Relaxed structures from a DFT study of H2 adsorbed on Sc/Si-terminated ScSi(010) (axes c < a < b)

They can include metastable forms and reference structures, such as a clean host or a free molecule. Learned potentials proposed many of the starting structures, and made any amorphous part.

A slab (H2Sc32Si32), relaxed in rev-vdW-DF2 with the first 32 atoms held:
66
Lattice="10.8048 0 0 -0.896 10.7675 0 0 0 25" pbc="T T F"
Sc 0.619 0.673 6
Sc 6.022 0.673 6
Sc 3.096 3.365 6
Sc 8.499 3.365 6
Sc 0.171 6.057 6
Sc 5.574 6.057 6
Sc 2.648 8.749 6
Sc 8.051 8.749 6
Si 3.321 0.673 6.562
Si 8.723 0.673 6.562
Si 0.395 3.365 6.562
Si 5.798 3.365 6.562
Si 2.873 6.057 6.562
Si 8.275 6.057 6.562
Si -0.053 8.749 6.562
Si 5.35 8.749 6.562
Si 4.559 2.019 8.182
Si 9.961 2.019 8.182
Si 1.634 4.711 8.182
Si 7.036 4.711 8.182
Si 4.111 7.403 8.182
Si 9.514 7.403 8.182
Si 1.186 10.095 8.182
Si 6.588 10.095 8.182
Sc 1.858 2.019 8.744
Sc 7.26 2.019 8.744
Sc 4.335 4.711 8.744
Sc 9.738 4.711 8.744
Sc 1.41 7.403 8.744
Sc 6.812 7.403 8.744
Sc 3.887 10.095 8.744
Sc 9.289 10.095 8.744
Sc 4.559 2.017 10.944
Sc 9.962 2.019 10.941
Sc 1.635 4.711 10.941
Sc 7.038 4.712 10.944
Sc 4.112 7.403 10.941
Sc 9.513 7.401 10.942
Sc 1.189 10.097 10.942
Sc 6.59 10.095 10.941
Si 1.859 2.02 11.498
Si 7.261 2.019 11.499
Si 4.336 4.711 11.499
Si 9.739 4.71 11.499
Si 1.411 7.404 11.497
Si 6.813 7.403 11.499
Si 3.889 10.094 11.498
Si 9.291 10.095 11.497
Si 0.622 0.673 13.162
Si 6.021 0.673 13.156
Si 3.098 3.364 13.156
Si 8.499 3.367 13.157
Si 0.171 6.057 13.161
Si 5.577 6.056 13.156
Si 8.052 8.748 13.161
Si 2.649 8.75 13.162
Sc 3.325 0.677 13.579
Sc 8.727 0.671 13.572
Sc 0.396 3.365 13.573
Sc 5.798 3.365 13.592
Sc 2.871 6.059 13.572
Sc 8.273 6.054 13.579
Sc -0.051 8.749 13.576
Sc 5.351 8.748 13.573
H 5.523 3.063 15.833
H 6.049 3.632 15.841

A slab (H2Sc32Si32), relaxed in rev-vdW-DF2 with the first 32 atoms held:
66
Lattice="10.8048 0 0 -0.896 10.7675 0 0 0 25" pbc="T T F"
Sc 0.619 0.673 6
Sc 6.022 0.673 6
Sc 3.096 3.365 6
Sc 8.499 3.365 6
Sc 0.171 6.057 6
Sc 5.574 6.057 6
Sc 2.648 8.749 6
Sc 8.051 8.749 6
Si 3.321 0.673 6.562
Si 8.723 0.673 6.562
Si 0.395 3.365 6.562
Si 5.798 3.365 6.562
Si 2.873 6.057 6.562
Si 8.275 6.057 6.562
Si -0.053 8.749 6.562
Si 5.35 8.749 6.562
Si 4.559 2.019 8.182
Si 9.961 2.019 8.182
Si 1.634 4.711 8.182
Si 7.036 4.711 8.182
Si 4.111 7.403 8.182
Si 9.514 7.403 8.182
Si 1.186 10.095 8.182
Si 6.588 10.095 8.182
Sc 1.858 2.019 8.744
Sc 7.26 2.019 8.744
Sc 4.335 4.711 8.744
Sc 9.738 4.711 8.744
Sc 1.41 7.403 8.744
Sc 6.812 7.403 8.744
Sc 3.887 10.095 8.744
Sc 9.289 10.095 8.744
Sc 4.561 2.018 10.94
Sc 9.964 2.022 10.941
Sc 1.634 4.71 10.942
Sc 7.038 4.71 10.94
Sc 4.112 7.403 10.942
Sc 9.512 7.404 10.94
Sc 1.185 10.096 10.94
Sc 6.586 10.092 10.941
Si 1.86 2.021 11.497
Si 7.262 2.018 11.495
Si 4.336 4.71 11.497
Si 9.74 4.713 11.497
Si 1.409 7.404 11.497
Si 6.811 7.4 11.497
Si 3.885 10.092 11.497
Si 9.288 10.096 11.495
Si 0.62 0.677 13.159
Si 6.022 0.669 13.158
Si 3.098 3.366 13.156
Si 8.503 3.365 13.159
Si 0.173 6.057 13.156
Si 5.573 6.056 13.156
Si 2.648 8.748 13.156
Si 8.048 8.748 13.158
Sc 3.321 0.673 13.573
Sc 8.723 0.673 13.575
Sc 0.401 3.371 13.579
Sc 5.803 3.36 13.571
Sc 2.873 6.057 13.591
Sc 8.275 6.057 13.573
Sc 5.344 8.742 13.579
Sc -0.057 8.753 13.571
H 2.615 5.777 15.842
H 3.137 6.35 15.839

A slab (H2Sc32Si32), relaxed in rev-vdW-DF2 with the first 32 atoms held:
66
Lattice="10.8048 0 0 -0.896 10.7675 0 0 0 25" pbc="T T F"
Sc 0.619 0.673 6
Sc 6.022 0.673 6
Sc 3.096 3.365 6
Sc 8.499 3.365 6
Sc 0.171 6.057 6
Sc 5.574 6.057 6
Sc 2.648 8.749 6
Sc 8.051 8.749 6
Si 3.321 0.673 6.562
Si 8.723 0.673 6.562
Si 0.395 3.365 6.562
Si 5.798 3.365 6.562
Si 2.873 6.057 6.562
Si 8.275 6.057 6.562
Si -0.053 8.749 6.562
Si 5.35 8.749 6.562
Si 4.559 2.019 8.182
Si 9.961 2.019 8.182
Si 1.634 4.711 8.182
Si 7.036 4.711 8.182
Si 4.111 7.403 8.182
Si 9.514 7.403 8.182
Si 1.186 10.095 8.182
Si 6.588 10.095 8.182
Sc 1.858 2.019 8.744
Sc 7.26 2.019 8.744
Sc 4.335 4.711 8.744
Sc 9.738 4.711 8.744
Sc 1.41 7.403 8.744
Sc 6.812 7.403 8.744
Sc 3.887 10.095 8.744
Sc 9.289 10.095 8.744
Sc 4.562 2.022 10.941
Sc 9.963 2.018 10.94
Sc 1.635 4.71 10.94
Sc 7.036 4.71 10.942
Sc 4.11 7.404 10.94
Sc 9.514 7.403 10.942
Sc 1.183 10.092 10.941
Sc 6.587 10.096 10.94
Si 1.859 2.018 11.495
Si 7.263 2.021 11.497
Si 4.337 4.713 11.497
Si 9.739 4.71 11.497
Si 1.408 7.4 11.497
Si 6.811 7.404 11.497
Si 3.886 10.096 11.495
Si 9.287 10.092 11.497
Si 0.62 0.669 13.158
Si 6.022 0.676 13.159
Si 3.1 3.365 13.158
Si 8.5 3.366 13.156
Si 0.17 6.056 13.156
Si 5.575 6.057 13.156
Si 2.645 8.748 13.159
Si 8.05 8.747 13.156
Sc 3.321 0.673 13.575
Sc 8.723 0.673 13.573
Sc 0.4 3.36 13.571
Sc 5.803 3.371 13.579
Sc 2.873 6.057 13.573
Sc 8.275 6.056 13.591
Sc -0.058 8.742 13.579
Sc 5.345 8.753 13.571
H 8.015 5.769 15.839
H 8.543 6.336 15.839

A slab (H2Sc32Si32), relaxed in rev-vdW-DF2 with the first 32 atoms held:
66
Lattice="10.8048 0 0 -0.896 10.7675 0 0 0 25" pbc="T T F"
Sc 0.619 0.673 6
Sc 6.022 0.673 6
Sc 3.096 3.365 6
Sc 8.499 3.365 6
Sc 0.171 6.057 6
Sc 5.574 6.057 6
Sc 2.648 8.749 6
Sc 8.051 8.749 6
Si 3.321 0.673 6.562
Si 8.723 0.673 6.562
Si 0.395 3.365 6.562
Si 5.798 3.365 6.562
Si 2.873 6.057 6.562
Si 8.275 6.057 6.562
Si -0.053 8.749 6.562
Si 5.35 8.749 6.562
Si 4.559 2.019 8.182
Si 9.961 2.019 8.182
Si 1.634 4.711 8.182
Si 7.036 4.711 8.182
Si 4.111 7.403 8.182
Si 9.514 7.403 8.182
Si 1.186 10.095 8.182
Si 6.588 10.095 8.182
Sc 1.858 2.019 8.744
Sc 7.26 2.019 8.744
Sc 4.335 4.711 8.744
Sc 9.738 4.711 8.744
Sc 1.41 7.403 8.744
Sc 6.812 7.403 8.744
Sc 3.887 10.095 8.744
Sc 9.289 10.095 8.744
Sc 4.56 2.018 10.94
Sc 9.964 2.022 10.941
Sc 1.633 4.71 10.942
Sc 7.038 4.71 10.94
Sc 4.111 7.403 10.942
Sc 9.512 7.404 10.94
Sc 1.185 10.096 10.94
Sc 6.586 10.092 10.941
Si 1.86 2.021 11.497
Si 7.261 2.018 11.495
Si 4.336 4.71 11.497
Si 9.739 4.713 11.497
Si 1.409 7.404 11.497
Si 6.81 7.4 11.497
Si 3.885 10.092 11.497
Si 9.288 10.096 11.495
Si 0.619 0.677 13.159
Si 6.022 0.669 13.159
Si 3.097 3.366 13.156
Si 8.502 3.365 13.159
Si 0.172 6.058 13.156
Si 5.572 6.056 13.156
Si 2.648 8.748 13.156
Si 8.047 8.748 13.159
Sc 3.32 0.673 13.573
Sc 8.723 0.673 13.575
Sc 0.401 3.371 13.579
Sc 5.802 3.361 13.571
Sc 2.872 6.057 13.591
Sc 8.275 6.057 13.573
Sc 5.344 8.743 13.579
Sc -0.058 8.753 13.571
H 2.599 5.763 15.837
H 3.121 6.335 15.843

A slab (H2Sc32Si32), relaxed in rev-vdW-DF2 with the first 32 atoms held:
66
Lattice="10.8048 0 0 -0.896 10.7675 0 0 0 25" pbc="T T F"
Sc 0.619 0.673 6
Sc 6.022 0.673 6
Sc 3.096 3.365 6
Sc 8.499 3.365 6
Sc 0.171 6.057 6
Sc 5.574 6.057 6
Sc 2.648 8.749 6
Sc 8.051 8.749 6
Si 3.321 0.673 6.562
Si 8.723 0.673 6.562
Si 0.395 3.365 6.562
Si 5.798 3.365 6.562
Si 2.873 6.057 6.562
Si 8.275 6.057 6.562
Si -0.053 8.749 6.562
Si 5.35 8.749 6.562
Si 4.559 2.019 8.182
Si 9.961 2.019 8.182
Si 1.634 4.711 8.182
Si 7.036 4.711 8.182
Si 4.111 7.403 8.182
Si 9.514 7.403 8.182
Si 1.186 10.095 8.182
Si 6.588 10.095 8.182
Sc 1.858 2.019 8.744
Sc 7.26 2.019 8.744
Sc 4.335 4.711 8.744
Sc 9.738 4.711 8.744
Sc 1.41 7.403 8.744
Sc 6.812 7.403 8.744
Sc 3.887 10.095 8.744
Sc 9.289 10.095 8.744
Sc 4.558 2.02 10.94
Sc 9.959 2.017 10.941
Sc 1.636 4.713 10.941
Sc 7.038 4.709 10.94
Sc 4.111 7.402 10.942
Sc 9.515 7.402 10.94
Sc 1.185 10.096 10.94
Sc 6.589 10.095 10.942
Si 1.857 2.02 11.495
Si 7.258 2.017 11.497
Si 4.337 4.713 11.497
Si 9.739 4.71 11.495
Si 1.412 7.405 11.497
Si 6.813 7.402 11.497
Si 3.886 10.095 11.497
Si 9.288 10.092 11.497
Si 0.616 0.673 13.159
Si 6.021 0.672 13.156
Si 3.097 3.368 13.159
Si 8.499 3.362 13.159
Si 0.175 6.057 13.159
Si 5.574 6.058 13.155
Si 2.65 8.749 13.156
Si 8.05 8.748 13.156
Sc 3.316 0.677 13.571
Sc 8.717 0.667 13.578
Sc 0.395 3.365 13.575
Sc 5.798 3.365 13.573
Sc 2.878 6.062 13.578
Sc 8.28 6.053 13.571
Sc -0.053 8.749 13.573
Sc 5.35 8.748 13.591
H 5.088 8.457 15.841
H 5.607 9.03 15.843
